Relaxed point defects in Li2SrGeTe4 (I-42m)

Each is one defect in a periodic cell, named by the atoms that it adds and removes. Nearby atoms may have rearranged, and its site needn't be the most stable one. Unless it was free, the lattice is the bulk crystal's, which may come from another functional.

One Te vacancy (Ge6Li12Sr6Te23, charge +2), loosely relaxed in r2SCAN+rVV10:
47
Lattice="-7.5045 0 8.5513 -7.5045 0 -8.5513 -3.7523 -11.2568 -4.2757" pbc="T T T"
Te -12.674 -9.584 -7.093
Te -9.698 -5.211 -7.112
Li -15.029 -11.19 -6.45
Li -7.432 -11.143 -6.275
Li -7.464 -3.803 -6.281
Li -11.102 -7.383 -6.221
Te -9.031 -1.501 -5.795
Te -8.952 -8.971 -5.741
Te -13.525 -6.124 -5.721
Te -5.903 -6.008 -5.676
Sr -11.275 -3.786 -4.318
Sr -11.192 -11.208 -4.183
Ge -15.051 -7.576 -4.213
Ge -7.431 -7.515 -4.239
Ge -7.9 -0.344 -3.891
Te -13.469 -1.516 -2.874
Te -5.893 -1.417 -2.866
Te -5.954 -9.117 -2.808
Te -8.998 -6.009 -2.824
Te -13.612 -9.051 -2.665
Te -16.551 -6.107 -2.716
Li -3.955 -7.312 -2.441
Li -15.033 -3.767 -2.233
Li -7.576 -11.25 -2.093
Li -11.283 -7.511 -2.129
Li -7.531 -3.71 -2.065
Te -2.332 -2.258 -1.566
Te -9.762 -9.718 -1.466
Te -12.724 -5.209 -1.517
Te -5.338 -5.223 -1.418
Te -9.731 -2.123 -1.427
Sr -7.568 -7.488 -0.022
Ge -3.751 -3.757 -0.01
Ge -11.274 -3.683 -0.015
Sr -14.865 -7.344 0.068
Te -12.759 -9.751 1.389
Te -9.759 -5.206 1.426
Te -12.867 -2.212 1.431
Te -5.244 -2.27 1.464
Li -11.026 -0.24 1.837
Li -11.218 -7.519 2.069
Li -7.427 -3.835 2.051
Te -8.916 -1.623 2.809
Te -9.065 -9.052 2.878
Sr -11.209 -3.784 4.233
Ge -7.49 -0.018 4.237
Sr -7.582 -0.093 8.324

One Li vacancy (Ge6Li11Sr6Te24, charge -1), relaxed in r2SCAN+rVV10:
47
Lattice="-7.5045 0 8.5513 -7.5045 0 -8.5513 -3.7523 -11.2568 -4.2757" pbc="T T T"
Te -9.834 -9.69 -10.038
Sr -7.578 -7.504 -8.584
Te -12.779 -9.812 -7.085
Te -9.747 -5.211 -7.082
Li -11.264 -7.509 -6.529
Li -7.498 -3.725 -6.427
Te -9.03 -9.034 -5.753
Te -13.486 -5.978 -5.75
Te -6.052 -5.998 -5.779
Te -9.006 -1.51 -5.737
Sr -11.264 -11.255 -4.283
Sr -3.755 -11.198 -4.263
Ge -14.999 -7.48 -4.277
Ge -7.508 -7.534 -4.28
Sr -3.752 -3.812 -4.258
Sr -11.245 -3.749 -4.287
Ge -7.471 -0.008 -4.293
Te -13.488 -9 -2.823
Te -5.919 -8.907 -2.812
Te -16.596 -6.1 -2.823
Te -9.025 -6.015 -2.834
Te -13.522 -1.528 -2.805
Te -5.986 -1.535 -2.816
Li -7.44 -11.184 -2.198
Li -15.079 -3.823 -2.177
Li -3.744 -0.007 -2.152
Li -15.062 -11.197 -2.06
Li -11.26 -7.502 -2.093
Li -7.431 -3.828 -2.088
Li -11.251 -0.053 -2.119
Te -9.732 -9.749 -1.463
Te -12.785 -5.253 -1.457
Te -5.156 -5.338 -1.482
Te -9.727 -2.291 -1.46
Te -2.242 -2.229 -1.45
Ge -11.245 -11.25 0.004
Sr -7.43 -7.504 -0.03
Ge -11.258 -3.763 0.013
Ge -3.779 -3.745 -0.018
Te -12.76 -9.725 1.442
Te -9.744 -5.275 1.466
Te -12.748 -2.228 1.465
Te -5.261 -2.213 1.456
Li -7.506 -3.731 2.148
Li -11.243 -7.505 2.287
Te -8.952 -9.02 2.774
Te -9.03 -1.489 2.827

One Sr vacancy (Ge6Li12Sr5Te24, charge -2), relaxed in r2SCAN+rVV10:
47
Lattice="-7.5045 0 8.5513 -7.5045 0 -8.5513 -3.7523 -11.2568 -4.2757" pbc="T T T"
Te -9.744 -9.7 -9.9
Te -9.741 -5.228 -7.164
Te -12.806 -9.789 -7.047
Li -11.239 -7.515 -6.486
Li -7.516 -3.703 -6.48
Li -7.427 -11.207 -6.36
Te -13.436 -5.957 -5.763
Te -9.004 -8.988 -5.711
Te -6.058 -5.99 -5.705
Te -9.008 -1.548 -5.64
Ge -14.983 -7.498 -4.37
Sr -11.254 -11.249 -4.29
Sr -11.252 -3.712 -4.29
Ge -7.523 -7.506 -4.198
Ge -7.503 0.001 -4.238
Te -13.505 -8.982 -2.858
Te -16.455 -5.986 -2.872
Te -5.99 -9.015 -2.804
Te -9.078 -5.97 -2.805
Te -5.96 -1.471 -2.766
Li -3.702 -7.555 -2.238
Li -7.495 -3.743 -2.159
Li -15.073 -11.208 -2.146
Li -11.278 -7.507 -2.052
Li -14.983 -3.684 -2.06
Li -11.326 -0.042 -2.054
Te -2.251 -2.252 -1.551
Te -9.726 -9.774 -1.534
Te -5.259 -5.334 -1.501
Te -12.769 -5.226 -1.403
Te -9.765 -2.259 -1.406
Ge -3.749 -3.752 -0.116
Sr -15.007 -7.507 -0.013
Sr -7.497 -7.544 -0.016
Ge -11.255 -3.746 0.1
Te -12.777 -9.708 1.326
Te -5.246 -2.265 1.381
Te -9.747 -5.326 1.48
Te -12.767 -2.241 1.516
Li -3.682 -0.042 2.113
Li -7.509 -3.749 2.165
Li -11.304 -7.565 2.262
Te -9.001 -9.003 2.766
Te -9.032 -1.484 2.754
Ge -7.496 0.001 4.226
Sr -11.259 -3.751 4.255
Te -5.976 -1.531 5.623

One Ge vacancy (Ge5Li12Sr6Te24, charge -4), relaxed in r2SCAN+rVV10:
47
Lattice="-7.5045 0 8.5513 -7.5045 0 -8.5513 -3.7523 -11.2568 -4.2757" pbc="T T T"
Te -9.659 -9.732 -9.942
Sr -7.511 0 -8.152
Te -12.856 -9.717 -7.163
Te -9.799 -5.386 -7.151
Li -11.408 -7.58 -6.484
Li -14.998 -11.114 -6.432
Li -7.652 -3.727 -6.417
Te -8.959 -9.003 -5.828
Te -6.019 -5.959 -5.725
Te -13.539 -5.91 -5.698
Te -9.078 -1.578 -5.714
Sr -11.166 -3.663 -4.455
Ge -15.013 -7.511 -4.267
Ge -7.502 -7.518 -4.278
Sr -3.83 -3.67 -4.142
Te -13.367 -8.991 -2.899
Te -9.022 -5.969 -2.86
Te -5.92 -1.56 -2.891
Te -13.46 -1.478 -2.834
Te -6.05 -8.994 -2.724
Li -11.208 -7.466 -2.166
Li -14.923 -3.748 -2.169
Li -7.38 -3.708 -2.202
Li -3.779 -0.139 -2.186
Li -15.016 -11.135 -2.073
Li -3.612 -7.581 -1.991
Te -9.794 -2.258 -1.572
Te -9.745 -9.734 -1.468
Te -5.244 -5.381 -1.436
Te -12.749 -5.268 -1.448
Te -2.127 -2.28 -1.403
Sr -7.502 -0.003 -0.429
Sr -15.079 -7.613 -0.143
Ge -11.255 -11.239 0.001
Ge -3.762 -3.769 -0.021
Ge -11.247 -3.72 -0.008
Sr -7.43 -7.596 0.15
Te -9.746 -5.252 1.448
Te -5.399 -2.272 1.352
Te -12.787 -9.77 1.486
Te -12.722 -2.266 1.538
Li -11.319 -7.456 2.15
Li -7.565 -3.75 2.199
Li -3.744 -0.136 2.224
Te -9.027 -1.479 2.808
Te -9.156 -8.981 2.899
Te -8.977 -5.916 5.721

One Ge vacancy (Ge5Li12Sr6Te24, charge -2), loosely relaxed in r2SCAN+rVV10:
47
Lattice="-7.5045 0 8.5513 -7.5045 0 -8.5513 -3.7523 -11.2568 -4.2757" pbc="T T T"
Te -9.517 -10.219 -9.51
Li -11.327 -8.037 -9.158
Sr -7.55 -0.137 -8.25
Te -10.075 -5.607 -7.282
Te -12.782 -9.542 -7.213
Li -7.757 -3.946 -6.819
Li -14.962 -11.11 -6.583
Li -11.601 -7.516 -5.906
Te -8.93 -8.911 -5.672
Te -6.023 -5.934 -5.74
Te -8.951 -1.819 -5.666
Te -13.772 -5.772 -5.561
Sr -11.248 -11.166 -4.613
Sr -11.271 -3.711 -4.425
Ge -15.12 -7.55 -4.196
Ge -7.399 -7.476 -4.17
Sr -3.74 -3.715 -4.247
Li -7.767 -3.05 -3.388
Te -5.744 -1.041 -3.277
Te -13.358 -8.972 -2.911
Te -8.943 -5.9 -2.812
Te -13.486 -1.515 -2.822
Te -5.888 -8.96 -2.65
Te -16.742 -6.366 -2.582
Li -15 -4 -2.528
Li -11.129 -7.471 -2.106
Li -3.592 -0.04 -1.934
Te -5.613 -4.818 -1.603
Te -9.764 -2.153 -1.567
Te -9.698 -9.773 -1.474
Te -12.726 -5.295 -1.518
Te -2.049 -2.383 -1.442
Ge -11.218 -3.736 -0.095
Ge -3.817 -3.75 -0.109
Sr -14.915 -7.638 0.017
Sr -7.503 -7.462 0.081
Te -5.213 -2.095 1.333
Te -9.742 -5.218 1.432
Te -12.745 -2.355 1.427
Te -12.699 -9.772 1.513
Li -7.495 -3.615 1.727
Li -11.134 -0.023 1.984
Li -11.25 -7.459 2.298
Li -3.541 -0.064 2.42
Te -8.976 -1.518 2.784
Te -9.112 -9.098 2.93
Ge -7.476 -0.011 4.262

One Ge vacancy (Ge5Li12Sr6Te24, charge -3, atomic moments summing to 0.6 μB), relaxed in r2SCAN+rVV10:
47
Lattice="-7.5045 0 8.5513 -7.5045 0 -8.5513 -3.7523 -11.2568 -4.2757" pbc="T T T"
Te -9.559 -10.008 -9.735
Li -11.364 -7.829 -9.529
Sr -7.518 -0.06 -8.169
Te -12.759 -9.517 -7.291
Te -9.962 -5.536 -7.203
Li -14.909 -11.101 -6.652
Li -7.731 -3.848 -6.665
Li -11.559 -7.504 -6.021
Te -8.931 -8.931 -5.771
Te -6.022 -5.924 -5.727
Te -9.019 -1.712 -5.656
Te -13.72 -5.776 -5.609
Sr -11.232 -11.195 -4.744
Sr -11.218 -3.693 -4.43
Ge -15.084 -7.523 -4.232
Ge -7.445 -7.493 -4.23
Sr -3.759 -3.665 -4.197
Te -5.799 -1.263 -3.108
Te -13.319 -8.965 -2.965
Te -8.997 -5.962 -2.824
Li -7.48 -3.471 -2.76
Te -13.487 -1.501 -2.819
Te -5.987 -8.994 -2.699
Te -16.708 -6.22 -2.703
Li -15.001 -3.932 -2.466
Li -14.916 -11.181 -2.272
Li -11.169 -7.474 -2.065
Li -3.64 -0.091 -2.024
Te -9.774 -2.219 -1.594
Te -9.718 -9.769 -1.474
Te -12.759 -5.278 -1.495
Te -5.369 -5.164 -1.529
Te -2.053 -2.348 -1.383
Sr -14.988 -7.646 -0.081
Ge -11.255 -3.72 -0.062
Ge -11.242 -11.246 0.005
Ge -3.779 -3.765 -0.046
Sr -7.503 -7.492 0.103
Te -5.325 -2.17 1.306
Te -9.77 -5.228 1.434
Te -12.734 -9.747 1.505
Te -12.721 -2.292 1.484
Li -7.576 -3.636 1.906
Li -11.266 -7.466 2.328
Li -3.643 -0.124 2.286
Te -9.012 -1.475 2.803
Te -9.082 -9.081 2.895

One Ge vacancy (Ge5Li12Sr6Te24, charge -1, atomic moments summing to 0.6 μB), loosely relaxed in r2SCAN+rVV10:
47
Lattice="-7.5045 0 8.5513 -7.5045 0 -8.5513 -3.7523 -11.2568 -4.2757" pbc="T T T"
Te -9.583 -10.195 -9.513
Li -11.329 -7.941 -9.197
Sr -7.522 -0.099 -8.328
Te -12.797 -9.569 -7.255
Te -10.079 -5.6 -7.306
Li -7.747 -3.943 -6.827
Li -14.952 -11.181 -6.605
Li -11.581 -7.539 -5.94
Te -8.931 -8.941 -5.67
Te -6.031 -5.931 -5.744
Te -13.745 -5.805 -5.577
Te -8.983 -1.81 -5.636
Sr -11.247 -11.188 -4.543
Sr -11.312 -3.766 -4.336
Sr -3.741 -3.719 -4.257
Ge -15.117 -7.548 -4.198
Ge -7.396 -7.486 -4.185
Li -7.771 -3.205 -3.345
Te -5.848 -1.064 -3.325
Te -13.378 -8.982 -2.9
Te -8.946 -5.927 -2.814
Te -13.49 -1.518 -2.807
Te -5.839 -8.916 -2.663
Te -16.753 -6.36 -2.6
Li -15.01 -4.008 -2.518
Li -11.152 -7.478 -2.086
Li -3.621 -0.061 -1.991
Li -7.248 -11.204 -1.795
Te -5.674 -4.759 -1.576
Te -9.69 -9.771 -1.479
Te -12.739 -5.295 -1.486
Te -2.062 -2.368 -1.465
Te -9.748 -2.18 -1.546
Ge -11.224 -3.736 -0.075
Ge -3.816 -3.734 -0.118
Sr -14.921 -7.639 0.015
Sr -7.531 -7.433 0.056
Te -12.734 -2.319 1.434
Te -5.107 -2.066 1.4
Te -12.695 -9.772 1.509
Te -9.735 -5.203 1.45
Li -7.445 -3.631 1.704
Li -11.137 -0.012 2.016
Li -11.24 -7.451 2.305
Te -8.942 -1.518 2.77
Te -9.056 -9.098 2.885
Ge -7.462 -0.007 4.264

One interstitial Te atom (Ge6Li12Sr6Te25, charge -2), relaxed in r2SCAN+rVV10:
49
Lattice="-7.5045 0 8.5513 -7.5045 0 -8.5513 -3.7523 -11.2568 -4.2757" pbc="T T T"
Te -9.824 -9.648 -10.036
Te -9.692 -5.279 -7.22
Te -12.711 -9.746 -7.115
Li -7.406 -3.764 -6.719
Li -11.279 -7.476 -6.618
Li -7.433 -11.164 -6.221
Te -13.582 -6.014 -5.894
Te -9.04 -8.927 -5.842
Te -8.843 -1.61 -5.805
Te -6.016 -5.912 -5.667
Li -14.525 -10.809 -5.183
Sr -11.283 -4.135 -4.468
Ge -15.089 -7.527 -4.389
Sr -10.964 -11.164 -4.26
Ge -7.546 -7.51 -4.269
Ge -7.434 -0.041 -4.277
Sr -3.808 -11.192 -4.224
Te -13.574 -9.16 -2.97
Li -7.25 -3.905 -2.882
Te -5.7 -1.447 -2.934
Te -6.135 -9.12 -2.792
Te -9.089 -6.068 -2.775
Te -11.381 -1.512 -2.633
Li -3.928 -7.55 -2.176
Li -11.328 -7.637 -2.081
Li -15.178 -4.028 -2.032
Li -15.171 -11.254 -1.833
Te -12.816 -5.348 -1.623
Te -5.307 -5.286 -1.487
Te -2.257 -2.268 -1.482
Te -9.687 -9.808 -1.386
Te -8.787 -2.474 -1.141
Ge -11.117 -3.636 -0.254
Ge -11.488 -11.136 -0.091
Sr -15.036 -7.469 -0.133
Sr -7.574 -7.477 0
Ge -3.818 -3.734 -0.018
Te -12.718 -2.162 1.316
Te -12.926 -9.585 1.405
Te -9.844 -5.323 1.437
Li -7.599 -3.709 1.621
Te -5.197 -2.224 1.59
Li -11.305 -7.463 2.209
Te -9.079 -1.406 2.597
Te -9.077 -9.092 2.688
Li -3.704 -0.262 3.206
Sr -11.15 -3.715 4.104
Te -9.173 -6.082 5.645
Te -6.643 -1.585 5.804

One interstitial Li atom (Ge6Li13Sr6Te24, charge +1), relaxed in r2SCAN+rVV10:
49
Lattice="-7.5045 0 8.5513 -7.5045 0 -8.5513 -3.7523 -11.2568 -4.2757" pbc="T T T"
Te -9.72 -9.71 -9.931
Ge -11.266 -11.251 -8.543
Te -12.921 -9.804 -7.149
Te -9.726 -5.243 -7.074
Li -7.465 -11.241 -7.034
Li -11.258 -7.574 -6.389
Li -7.504 -3.727 -6.361
Li -14.999 -11.252 -5.945
Te -9.017 -1.454 -5.781
Te -8.941 -9.173 -5.674
Te -6.029 -5.992 -5.686
Te -13.455 -5.93 -5.721
Sr -18.654 -11.186 -4.245
Ge -7.523 -7.518 -4.24
Ge -14.962 -7.398 -4.23
Sr -11.23 -3.756 -4.247
Sr -3.757 -3.739 -4.227
Te -13.484 -8.968 -2.794
Te -6.022 -9.033 -2.764
Te -9.053 -6.013 -2.811
Te -16.488 -5.927 -2.754
Te -6.041 -1.481 -2.767
Te -13.379 -1.42 -2.789
Li -15.001 -11.205 -2.136
Li -3.719 -7.491 -2.133
Li -7.509 -3.778 -2.144
Li -11.248 -7.513 -1.991
Li -14.989 -3.625 -2.032
Te -9.679 -9.774 -1.46
Te -5.241 -5.241 -1.458
Te -12.759 -5.228 -1.413
Te -9.733 -2.264 -1.403
Te -2.309 -2.089 -1.384
Li -7.245 -10.939 -0.65
Sr -14.973 -7.447 0.03
Sr -7.529 -7.343 0.037
Ge -3.755 -3.739 0.036
Ge -11.199 -11.201 0.055
Ge -11.251 -3.749 0.061
Sr -7.569 -0.019 0.056
Li -3.722 -0.005 0.378
Te -12.689 -9.689 1.517
Te -12.749 -2.218 1.508
Te -5.2 -2.163 1.503
Te -9.743 -5.207 1.554
Li -7.489 -3.663 2.21
Li -11.233 -7.437 2.252
Te -8.954 -8.921 2.863
Te -9.034 -1.442 2.936

One interstitial Sr atom (Ge6Li12Sr7Te24, charge +2), relaxed in r2SCAN+rVV10:
49
Lattice="-7.5045 0 8.5513 -7.5045 0 -8.5513 -3.7523 -11.2568 -4.2757" pbc="T T T"
Te -9.703 -9.716 -10.014
Sr -14.985 -11.252 -8.537
Te -9.634 -5.241 -7.094
Te -12.598 -9.721 -7.042
Li -7.346 -3.746 -6.462
Li -11.085 -7.519 -6.348
Te -13.449 -6.035 -5.774
Te -8.85 -1.533 -5.791
Te -5.951 -6.035 -5.68
Te -8.883 -9.167 -5.626
Ge -15.01 -7.533 -4.365
Sr -11.238 -3.976 -4.292
Ge -7.396 0 -4.277
Ge -7.457 -7.529 -4.207
Li -7.487 -11.228 -3.739
Te -13.579 -9.14 -2.918
Te -9.033 -6.043 -2.803
Te -5.925 -1.529 -2.826
Te -6.025 -9.045 -2.654
Li -3.697 -0.016 -2.533
Li -7.507 -3.743 -2.251
Li -11.367 -7.526 -2.19
Li -15.126 -3.781 -2.072
Li -3.758 -7.498 -2.011
Te -9.808 -2.186 -1.635
Te -9.863 -9.733 -1.534
Te -12.817 -5.257 -1.475
Te -5.216 -5.181 -1.434
Te -2.286 -2.128 -1.36
Li -11.247 -0.006 -0.524
Ge -11.241 -3.729 -0.102
Ge -11.311 -11.254 -0.005
Sr -14.985 -7.501 -0.017
Sr -7.492 -7.252 -0.009
Sr -7.488 -0.105 -0.009
Ge -3.718 -3.73 0.085
Te -12.669 -2.109 1.322
Te -12.772 -9.706 1.438
Te -9.733 -5.162 1.421
Te -5.157 -2.181 1.605
Li -11.197 -7.483 2.076
Li -7.443 -3.726 2.259
Li -11.247 -0.005 2.546
Te -8.928 -9.075 2.646
Te -9.026 -1.53 2.817
Sr -11.238 -11.153 4.263
Sr -11.231 -3.77 4.261
Te -9.045 -6.059 5.647
Te -6.119 -1.543 5.78

One interstitial Ge atom (Ge7Li12Sr6Te24, charge +4), relaxed in r2SCAN+rVV10:
49
Lattice="-7.5045 0 8.5513 -7.5045 0 -8.5513 -3.7523 -11.2568 -4.2757" pbc="T T T"
Te -9.873 -9.728 -9.964
Te -13.217 -9.901 -7.133
Te -9.558 -5.161 -7.136
Li -7.477 -11.239 -6.863
Li -7.286 -3.781 -6.519
Li -11.036 -7.384 -6.408
Te -13.389 -6.051 -5.773
Te -9.013 -9.216 -5.714
Te -6.008 -6.076 -5.719
Te -9.432 -1.359 -5.694
Li -14.925 -11.229 -4.845
Ge -14.866 -7.514 -4.256
Ge -7.596 -7.523 -4.302
Sr -11.247 -3.99 -4.282
Ge -7.633 0.001 -4.268
Te -13.455 -9.214 -2.854
Te -6.109 -1.55 -2.886
Te -13.039 -1.356 -2.855
Te -6.094 -8.974 -2.782
Te -16.494 -6.1 -2.844
Te -9.113 -6.079 -2.799
Li -3.779 -7.488 -2.197
Li -7.53 -3.835 -2.205
Li -11.407 -7.451 -2.001
Li -15.178 -3.812 -2.045
Li -14.982 -11.241 -1.687
Te -5.143 -5.184 -1.542
Te -9.852 -2.294 -1.513
Te -9.299 -9.892 -1.425
Te -12.915 -5.2 -1.424
Te -2.222 -2.023 -1.437
Ge -11.1 -11.254 0.004
Sr -15.013 -7.518 -0.01
Sr -7.47 -7.205 -0.024
Ge -11.341 -3.747 0.014
Ge -3.631 -3.736 -0.041
Sr -7.468 -0.252 -0.01
Li -3.694 -0.044 0.589
Te -12.601 -9.679 1.38
Te -12.728 -2.021 1.407
Te -9.792 -5.187 1.479
Te -5.152 -2.3 1.472
Li -11.173 -7.455 2.243
Li -7.442 -3.816 2.207
Te -8.844 -8.98 2.768
Te -8.868 -1.529 2.874
Sr -11.216 -11.016 4.249
Sr -11.224 -3.759 4.25
Ge -3.745 0.001 4.262

One interstitial Ge atom (Ge7Li12Sr6Te24, charge +2), relaxed in r2SCAN+rVV10:
49
Lattice="-7.5045 0 8.5513 -7.5045 0 -8.5513 -3.7523 -11.2568 -4.2757" pbc="T T T"
Te -9.77 -9.717 -9.983
Ge -11.264 -11.253 -8.559
Te -12.891 -9.838 -7.088
Te -9.642 -5.227 -7.105
Li -11.161 -7.513 -6.46
Li -7.429 -3.699 -6.406
Te -13.422 -6.023 -5.763
Te -9.085 -1.435 -5.784
Te -8.975 -9.132 -5.689
Te -6.001 -5.999 -5.749
Ge -14.93 -7.501 -4.283
Ge -7.515 -7.489 -4.29
Sr -11.231 -3.893 -4.287
Ge -11.257 -0.038 -4.28
Li -7.504 -11.221 -3.241
Te -13.485 -9.127 -2.862
Te -6.009 -1.529 -2.862
Te -6.006 -8.955 -2.785
Te -16.484 -6.025 -2.842
Te -9.034 -6.021 -2.817
Te -13.383 -1.445 -2.796
Li -3.727 0.001 -2.419
Li -3.723 -7.481 -2.157
Li -7.484 -3.786 -2.167
Li -11.287 -7.515 -2.104
Li -15.046 -3.77 -2.042
Li -14.995 -11.249 -1.849
Te -9.611 -9.819 -1.467
Te -12.797 -5.272 -1.452
Te -5.181 -5.22 -1.495
Te -9.78 -2.288 -1.529
Te -2.235 -2.127 -1.421
Li -11.274 -0.04 -1.029
Ge -11.221 -11.251 0.008
Sr -14.986 -7.497 -0.014
Sr -7.474 -7.34 -0.016
Ge -11.268 -3.766 -0.017
Ge -3.682 -3.75 0.003
Sr -7.492 -0.134 -0.019
Te -12.711 -9.709 1.426
Te -12.722 -2.127 1.383
Te -9.749 -5.219 1.472
Te -5.205 -2.284 1.5
Li -11.227 -7.464 2.187
Li -7.462 -3.784 2.204
Te -8.935 -8.97 2.767
Te -8.958 -1.518 2.842
Sr -11.237 -11.12 4.264
Sr -11.224 -3.76 4.261

One interstitial Ge atom (Ge7Li12Sr6Te24, charge +3, atomic moments summing to 0.6 μB), relaxed in r2SCAN+rVV10:
49
Lattice="-7.5045 0 8.5513 -7.5045 0 -8.5513 -3.7523 -11.2568 -4.2757" pbc="T T T"
Te -9.805 -9.722 -9.978
Ge -11.303 -11.254 -8.551
Te -13.025 -9.871 -7.119
Te -9.623 -5.219 -7.121
Li -7.48 -11.246 -6.812
Li -11.138 -7.475 -6.43
Li -7.405 -3.718 -6.436
Te -13.418 -6.021 -5.766
Te -8.985 -9.169 -5.701
Te -6.01 -6.024 -5.733
Te -9.205 -1.413 -5.745
Li -14.962 -11.237 -4.944
Ge -14.913 -7.487 -4.266
Ge -7.556 -7.493 -4.288
Sr -11.237 -3.939 -4.288
Te -13.485 -9.173 -2.869
Te -6.044 -1.538 -2.868
Te -6.061 -8.978 -2.786
Te -16.488 -6.042 -2.823
Te -9.076 -6.043 -2.802
Te -13.21 -1.387 -2.831
Li -3.755 -7.492 -2.188
Li -7.521 -3.794 -2.17
Li -15.071 -3.751 -2.072
Li -11.319 -7.528 -2.015
Li -14.988 -11.251 -1.736
Te -9.5 -9.842 -1.457
Te -12.841 -5.251 -1.455
Te -5.179 -5.206 -1.525
Te -9.827 -2.273 -1.51
Te -2.234 -2.073 -1.425
Ge -11.168 -11.254 0.004
Sr -14.998 -7.493 -0.01
Sr -7.476 -7.279 -0.018
Ge -11.303 -3.773 -0.009
Ge -3.663 -3.76 -0.024
Sr -7.474 -0.181 -0.009
Li -3.688 -0.04 0.688
Te -12.666 -9.701 1.408
Te -12.723 -2.087 1.392
Te -9.768 -5.21 1.474
Te -5.168 -2.286 1.478
Li -11.21 -7.466 2.227
Li -7.455 -3.79 2.182
Te -8.891 -8.976 2.78
Te -8.924 -1.529 2.863
Ge -3.737 -0.006 4.233
Sr -11.222 -11.08 4.261
Sr -11.227 -3.774 4.255

Te in place of one Li atom (Ge6Li11Sr6Te25, charge +1), relaxed in r2SCAN+rVV10:
48
Lattice="-7.5045 0 8.5513 -7.5045 0 -8.5513 -3.7523 -11.2568 -4.2757" pbc="T T T"
Te -9.655 -9.934 -10.093
Te -9.753 -5.271 -7.164
Te -12.763 -9.748 -7.117
Li -11.243 -7.507 -6.496
Li -14.995 -11.192 -6.365
Li -7.535 -3.782 -6.377
Te -9.043 -1.544 -5.754
Te -9.018 -9.012 -5.718
Te -13.483 -6.022 -5.723
Te -6.023 -6.001 -5.684
Sr -11.295 -3.783 -4.289
Ge -7.549 -0.009 -4.31
Ge -14.965 -7.536 -4.241
Ge -7.544 -7.489 -4.241
Te -5.992 -1.512 -2.902
Te -13.484 -9.071 -2.798
Te -9.059 -5.983 -2.798
Te -13.426 -1.426 -2.85
Te -6.213 -9.108 -2.661
Te -16.291 -5.881 -2.704
Li -7.711 -3.609 -2.415
Li -11.274 -7.529 -2.167
Te -3.761 -7.465 -2.186
Li -3.766 0.001 -2.125
Li -14.824 -3.551 -1.832
Te -5.328 -5.002 -1.696
Te -12.745 -5.287 -1.46
Te -2.211 -2.211 -1.519
Te -9.766 -9.736 -1.439
Te -9.802 -2.193 -1.432
Ge -3.707 -3.73 -0.068
Ge -11.27 -11.228 0.015
Sr -14.954 -7.54 0.042
Sr -7.561 -7.473 0.046
Ge -11.237 -3.795 -0.002
Sr -7.457 -0.015 -0.027
Sr -0.028 -0.008 -0.016
Te -12.805 -2.31 1.414
Te -5.303 -2.328 1.395
Te -12.771 -9.746 1.505
Te -9.75 -5.284 1.498
Li -11.13 -0.166 1.836
Li -7.5 -3.818 2.172
Li -11.275 -7.502 2.304
Li -3.927 -0.209 2.47
Te -8.937 -1.522 2.79
Te -9.011 -8.996 2.87
Sr -11.19 -3.673 4.183

Te in place of one Li atom (Ge6Li11Sr6Te25, charge +3), relaxed in r2SCAN+rVV10:
48
Lattice="-7.5045 0 8.5513 -7.5045 0 -8.5513 -3.7523 -11.2568 -4.2757" pbc="T T T"
Te -9.975 -9.633 -10.067
Ge -11.521 -11.21 -8.602
Te -12.871 -9.664 -7.075
Te -9.584 -5.283 -7.013
Li -11.231 -7.484 -6.569
Li -15.037 -11.157 -6.203
Li -7.521 -11.207 -6.245
Li -7.41 -3.752 -6.146
Te -9.01 -8.944 -5.751
Te -9.119 -1.566 -5.803
Te -13.478 -6.062 -5.725
Te -5.801 -6.083 -5.525
Sr -11.264 -11.194 -4.358
Sr -11.27 -3.831 -4.262
Ge -14.958 -7.531 -4.23
Ge -7.574 -7.463 -4.218
Te -3.825 -7.509 -3.051
Te -13.332 -1.395 -2.954
Te -5.987 -1.298 -3.013
Te -6.227 -9.173 -2.753
Te -16.349 -5.863 -2.783
Te -13.528 -9.049 -2.736
Te -8.934 -5.872 -2.726
Li -11.243 -7.445 -2.252
Li -7.482 -3.542 -2.192
Li -14.8 -3.51 -2.058
Te -2.211 -2.222 -1.581
Te -9.759 -9.702 -1.538
Te -9.793 -2.198 -1.482
Te -5.058 -5.419 -1.449
Te -12.774 -5.265 -1.426
Ge -11.223 -11.244 -0.076
Sr -15.026 -0.141 -0.08
Sr -14.927 -7.519 0.04
Ge -3.478 -3.824 -0.034
Ge -11.26 -3.721 -0.009
Sr -7.621 -7.487 0.064
Te -5.423 -2.559 1.092
Te -12.776 -9.836 1.437
Te -12.809 -2.238 1.446
Te -9.823 -5.248 1.499
Li -11.28 -7.558 1.791
Li -11.133 -0.122 2.069
Li -7.531 -3.926 2.247
Li -4.116 -0.424 2.405
Te -8.843 -1.55 2.68
Te -9.151 -8.935 2.96
Sr -11.18 -3.538 4.173
